Relaxed point defects in Li2W2O7 (P-1)

Each is one defect in a periodic cell, named by the atoms that it adds and removes. Nearby atoms may have rearranged, and its site needn't be the most stable one. Unless it was free, the lattice is the bulk crystal's, which may come from another functional.

Mg in place of one Li atom (Li15MgO56W16, atomic moments summing to 0.9 μB), loosely relaxed in r2SCAN:
88
Lattice="3.8818 4.2981 -7.6451 10.1192 0.0473 0.0233 2.68 -9.7499 -7.6515" pbc="T T T"
O 7.11 -4.373 -14.329
O 12.151 -4.323 -14.315
O 9.674 -5.224 -13.518
O 14.745 -5.157 -13.546
O 9.014 -2.87 -12.992
O 14.039 -2.836 -13.007
W 8.052 -4.899 -12.748
W 13.103 -4.845 -12.688
O 7.476 -6.513 -12.479
O 12.578 -6.48 -12.44
O 6.425 -3.781 -12.08
O 11.515 -3.678 -12.041
O 8.42 -4.472 -10.904
O 13.508 -4.413 -10.838
O 7.374 -1.668 -10.785
O 12.497 -1.649 -10.476
W 6.817 -3.287 -10.255
W 11.898 -3.256 -10.2
O 5.886 -5.254 -9.88
O 10.933 -5.267 -9.923
Li 6.841 -6.931 -9.725
Li 11.923 -6.92 -9.724
Li 7.452 0.017 -9.73
Li 12.537 0.079 -9.681
O 10.275 -2.889 -9.456
O 5.231 -2.914 -9.398
O 9.255 0.463 -9.067
O 8.611 -6.51 -9.027
O 13.7 -6.492 -9.015
W 4.324 -4.936 -8.966
W 9.388 -4.921 -9.013
O 4.212 0.438 -9.037
W 4.966 2.035 -9.018
W 10.019 2.058 -9.013
O 7.797 -3.728 -8.668
O 12.825 -3.751 -8.598
Li 4.184 -8.316 -8.415
Li 9.261 -8.28 -8.402
Li 4.84 -1.304 -8.382
Li 9.916 -1.276 -8.385
O 6.036 -7.635 -7.953
O 11.116 -7.578 -7.957
O 6.721 -0.636 -7.958
O 11.748 -0.602 -7.915
O 9.985 -4.768 -7.355
O 5.589 2.193 -7.375
O 10.63 2.201 -7.367
O 4.862 -4.843 -7.258
Li 6.781 -4.141 -6.958
Li 11.808 -4.152 -6.911
Li 7.424 2.902 -6.906
Li 12.462 2.942 -6.888
O 3.869 -1.619 -6.643
O 8.935 -1.597 -6.648
W 6.69 -7.512 -6.324
W 11.678 -7.534 -6.283
O 7.409 -5.896 -6.27
W 7.332 -0.461 -6.311
W 12.361 -0.425 -6.27
O 2.998 1.121 -6.29
O 8.071 1.138 -6.289
O 2.357 -5.95 -6.19
O 6.431 -2.505 -5.867
O 11.491 -2.494 -5.83
Li 9.197 -5.469 -5.598
Li 4.795 1.521 -5.634
Li 9.86 1.554 -5.596
O 5.778 -0.136 -5.376
Mg 4.037 -5.567 -5.25
O 10.827 -0.106 -5.337
W 4.855 -2.084 -5.088
W 9.887 -2.124 -5.069
O 4.232 -3.699 -4.777
O 9.251 -3.716 -4.824
O 3.217 -0.944 -4.411
O 8.266 -0.94 -4.405
O 5.206 -1.696 -3.247
O 10.247 -1.721 -3.231
O 4.183 1.042 -2.789
O 9.25 1.049 -2.791
W 3.559 -0.556 -2.554
W 8.621 -0.547 -2.551
O 2.621 -2.581 -2.313
O 7.677 -2.56 -2.299
O 1.953 -0.202 -1.795
O 7.023 -0.18 -1.778
O 4.521 -1.094 -0.998
O 9.584 -1.076 -0.989
